Relaxed structures: Fm-3m NaCl(110) on Fdd2 Sr3As4(010)

4 cells of NaCl(110) on 2 of Sr3As4(010), with [1-10] along [101]; the film is strained by +3.4% and −1.3% in the plane and −0.9% along its normal. The learned potential PET-MAD placed the film on the substrate, for up to three pairs of terminations. DFT then relaxed up to 6 Å on each side of the interface, with the rest of the substrate held and the rest of the film rigid, and the same atoms of each slab alone.

The interface (40 As, 40 Cl, 40 Na and 30 Sr atoms), relaxed in r2SCAN+rVV10:
150
Lattice="2.9918 7.4358 0 -8.9755 7.4358 0 0 0 56" pbc="T T F"
As -1.534 4.974 7.58
As -4.526 12.409 7.58
Sr -4.499 3.936 7.677
Sr 1.485 3.936 7.677
As -6.03 8.73 8.798
As -0.046 8.73 8.798
As -6.018 6.245 9.068
As -0.034 6.245 9.068
Sr -2.989 7.372 9.145
Sr -5.981 14.808 9.145
As -7.562 9.878 10.412
As -1.579 9.878 10.412
Sr -1.609 3.7 10.488
Sr -4.6 11.135 10.488
Sr -6.155 7.476 11.996
Sr -0.172 7.476 11.996
As -3.116 6.129 12.065
As -6.107 13.565 12.065
As -1.482 2.44 13.433
As -4.474 9.876 13.433
Sr -4.48 3.718 13.475
As -1.482 4.996 13.517
Sr -7.472 11.154 13.475
As -4.474 12.432 13.517
As -6.093 8.713 14.901
As -0.109 8.713 14.901
Sr -3.142 7.404 14.958
Sr 2.841 7.404 14.958
Sr -1.646 3.686 16.465
As -4.597 4.995 16.521
As 1.387 4.995 16.521
Sr -4.638 11.122 16.465
As 0.014 1.278 17.905
Sr -5.976 7.436 17.948
Sr 0.008 7.436 17.948
As -2.978 8.714 17.905
As -2.978 6.158 17.99
As -5.969 13.593 17.99
As -1.605 2.441 19.374
Sr 1.345 3.75 19.43
As -4.597 9.877 19.374
Sr -1.646 11.186 19.43
Sr -3.142 7.468 20.938
Sr 2.841 7.468 20.938
As -6.093 6.159 20.994
As -0.109 6.159 20.994
Sr -1.488 3.718 22.42
As -7.465 9.876 22.378
As -1.482 9.876 22.378
Sr -4.48 11.154 22.42
As -4.474 4.996 22.462
As 1.51 4.996 22.462
As -0.116 1.278 23.817
As -3.11 8.722 23.813
Sr -6.155 7.351 23.904
Sr -0.161 7.385 23.892
Sr 1.421 3.722 25.385
Sr -1.61 11.133 25.441
As -1.562 4.974 25.463
As -4.533 12.333 25.572
Sr -8.924 7.452 26.73
Sr -2.961 7.484 26.716
As -5.939 8.645 26.752
As 0.008 8.608 26.814
As -0.011 6.127 27.055
As -5.979 6.154 27.076
Sr -1.412 3.456 28.235
As -7.507 9.846 28.195
As -1.494 9.822 28.352
Sr -4.431 10.838 28.507
Na -1.993 8.043 30.808
Cl -4.703 8.876 30.847
Cl 0.482 6.957 30.95
Cl -3.575 12.46 30.866
Na -3.932 4.039 30.958
Na -7.422 9.669 31.029
Cl -1.183 3.307 31.055
Na -6.053 13.507 31.165
Cl -3.008 6.038 32.71
Na -5.567 6.975 32.741
Na -0.36 5.167 32.837
Cl -8.183 7.891 32.909
Na 1.117 8.8 32.861
Cl -1.495 9.734 32.922
Na -4.111 10.625 32.882
Cl -6.728 11.561 32.894
Cl -1.105 3.246 34.816
Na -3.709 4.185 34.806
Cl 0.393 6.948 34.831
Na -2.246 7.851 34.805
Cl -4.857 8.786 34.808
Cl -3.34 12.537 34.779
Na -7.472 9.741 34.862
Na -5.959 13.444 34.854
Na -0.357 5.088 36.772
Cl -2.975 6.018 36.772
Na -5.593 6.947 36.772
Cl -8.21 7.877 36.772
Na 1.139 8.806 36.772
Cl -1.479 9.736 36.772
Na -4.097 10.665 36.772
Cl -6.714 11.595 36.772
Cl -1.105 3.229 38.718
Na -3.723 4.159 38.718
Cl 0.391 6.947 38.718
Na -2.227 7.877 38.718
Cl -4.845 8.806 38.718
Na -7.463 9.736 38.718
Cl -3.349 12.524 38.718
Na -5.967 13.453 38.718
Na -0.357 5.088 40.664
Cl -2.975 6.018 40.664
Na -5.593 6.947 40.664
Cl -8.21 7.877 40.664
Na 1.139 8.806 40.664
Cl -1.479 9.736 40.664
Na -4.097 10.665 40.664
Cl -6.714 11.595 40.664
Cl -1.105 3.229 42.611
Na -3.723 4.159 42.611
Cl 0.391 6.947 42.611
Na -2.227 7.877 42.611
Cl -4.845 8.806 42.611
Na -7.463 9.736 42.611
Cl -3.349 12.524 42.611
Na -5.967 13.453 42.611
Na -0.358 5.089 44.525
Na -5.594 6.948 44.525
Na 1.138 8.807 44.525
Na -4.098 10.666 44.525
Cl -2.974 6.017 44.572
Cl -8.21 7.876 44.572
Cl -1.478 9.735 44.572
Cl -6.714 11.594 44.572
Cl -1.101 3.23 46.483
Cl 0.394 6.948 46.483
Cl -4.841 8.807 46.483
Cl -3.345 12.525 46.483
Na -3.716 4.163 46.578
Na -2.22 7.88 46.578
Na -7.456 9.739 46.578
Na -5.96 13.457 46.578
Na -0.356 5.088 48.265
Na -5.591 6.947 48.265
Na 1.14 8.806 48.265
Na -4.095 10.665 48.265
Cl -2.97 6.018 48.468
Cl -8.205 7.877 48.468
Cl -1.474 9.736 48.468
Cl -6.709 11.595 48.468

The strained slab of Fm-3m NaCl(110) alone (40 Cl and 40 Na atoms), relaxed in r2SCAN+rVV10:
80
Lattice="2.9918 7.4358 0 -8.9755 7.4358 0 0 0 30.72" pbc="T T F"
Cl -1.09 3.212 6.585
Cl 0.399 6.931 6.582
Cl -4.831 8.795 6.585
Cl -3.334 12.513 6.584
Na -3.706 4.144 6.785
Na -2.221 7.867 6.786
Na -7.45 9.723 6.786
Na -5.957 13.44 6.779
Na -0.346 5.074 8.466
Na -5.58 6.934 8.468
Na 1.151 8.789 8.465
Na -4.083 10.658 8.468
Cl -2.964 6.005 8.573
Cl -8.197 7.861 8.568
Cl -1.467 9.724 8.571
Cl -6.703 11.585 8.57
Cl -1.093 3.212 10.485
Na -3.706 4.143 10.531
Cl 0.406 6.933 10.483
Na -2.212 7.863 10.528
Cl -4.833 8.794 10.484
Na -7.447 9.721 10.527
Cl -3.335 12.508 10.485
Na -5.95 13.439 10.527
Na -0.343 5.073 12.442
Cl -2.961 6.003 12.442
Na -5.579 6.932 12.442
Cl -8.196 7.862 12.442
Na 1.153 8.791 12.442
Cl -1.465 9.721 12.442
Na -4.083 10.65 12.442
Cl -6.7 11.579 12.442
Cl -1.091 3.214 14.389
Na -3.709 4.144 14.389
Cl 0.405 6.932 14.389
Na -2.213 7.862 14.389
Cl -4.831 8.791 14.389
Na -7.448 9.721 14.389
Cl -3.335 12.509 14.389
Na -5.953 13.438 14.389
Na -0.343 5.073 16.335
Cl -2.961 6.003 16.335
Na -5.579 6.932 16.335
Cl -8.196 7.862 16.335
Na 1.153 8.791 16.335
Cl -1.465 9.721 16.335
Na -4.083 10.65 16.335
Cl -6.7 11.579 16.335
Cl -1.091 3.214 18.281
Na -3.709 4.144 18.281
Cl 0.405 6.932 18.281
Na -2.213 7.862 18.281
Cl -4.831 8.791 18.281
Na -7.448 9.721 18.281
Cl -3.335 12.509 18.281
Na -5.953 13.438 18.281
Na -0.344 5.074 20.195
Cl -2.96 6.002 20.242
Na -5.58 6.933 20.195
Cl -8.196 7.861 20.242
Na 1.152 8.792 20.195
Cl -1.464 9.72 20.242
Na -4.084 10.651 20.195
Cl -6.7 11.579 20.242
Cl -1.087 3.215 22.153
Na -3.702 4.148 22.248
Cl 0.408 6.933 22.153
Na -2.206 7.865 22.248
Cl -4.827 8.792 22.153
Na -7.442 9.725 22.248
Cl -3.331 12.51 22.153
Na -5.946 13.442 22.248
Na -0.342 5.073 23.935
Na -5.577 6.932 23.935
Na 1.154 8.791 23.935
Na -4.081 10.65 23.935
Cl -2.956 6.003 24.138
Cl -8.191 7.862 24.138
Cl -1.46 9.721 24.138
Cl -6.695 11.58 24.138
